Relaxed structures: P6/mmm ScB2(0001) on P63/mmc Hf(0001)

1 cell of ScB2(0001) on 1 of Hf(0001), with [2-1-10] along [11-20]; the film is strained by +1.2% and +1.2% in the plane and −0.3% along its normal. The learned potential PET-MAD placed the film on the substrate, for up to three pairs of terminations. DFT then relaxed up to 6 Å on each side of the interface, with the rest of the substrate held and the rest of the film rigid, and the same atoms of each slab alone.

The interface (8 B, 5 Hf and 4 Sc atoms), relaxed in r2SCAN+rVV10:
17
Lattice="3.1827 0 0 -1.5914 2.7563 0 0 0 38.4" pbc="T T F"
Hf 1.588 0.919 7.173
Hf -0.001 1.836 9.593
Hf 1.591 0.919 12.156
Hf -0.01 1.838 14.656
Hf 1.58 0.916 17.222
B -0.012 1.834 18.931
B 1.579 2.754 18.946
Sc 1.579 0.915 20.718
B -0.012 1.833 22.462
B 1.579 2.752 22.466
Sc 1.579 0.915 24.216
B -0.012 1.834 25.976
B 1.579 2.752 25.976
Sc 1.579 0.916 27.724
B -0.015 1.832 29.505
B 1.575 2.751 29.506
Sc 1.573 0.918 31.202

The strained slab of P6/mmm ScB2(0001) alone (8 B and 4 Sc atoms), relaxed in r2SCAN+rVV10:
12
Lattice="3.1827 0 0 -1.5914 2.7563 0 0 0 25.6" pbc="T T F"
B -0.024 1.84 6.763
B 1.589 2.746 6.763
Sc 1.578 0.915 8.323
B -0.015 1.835 10.149
B 1.581 2.751 10.149
Sc 1.579 0.915 11.879
B -0.013 1.834 13.639
B 1.579 2.753 13.639
Sc 1.578 0.917 15.386
B -0.015 1.832 17.167
B 1.574 2.752 17.169
Sc 1.572 0.918 18.865
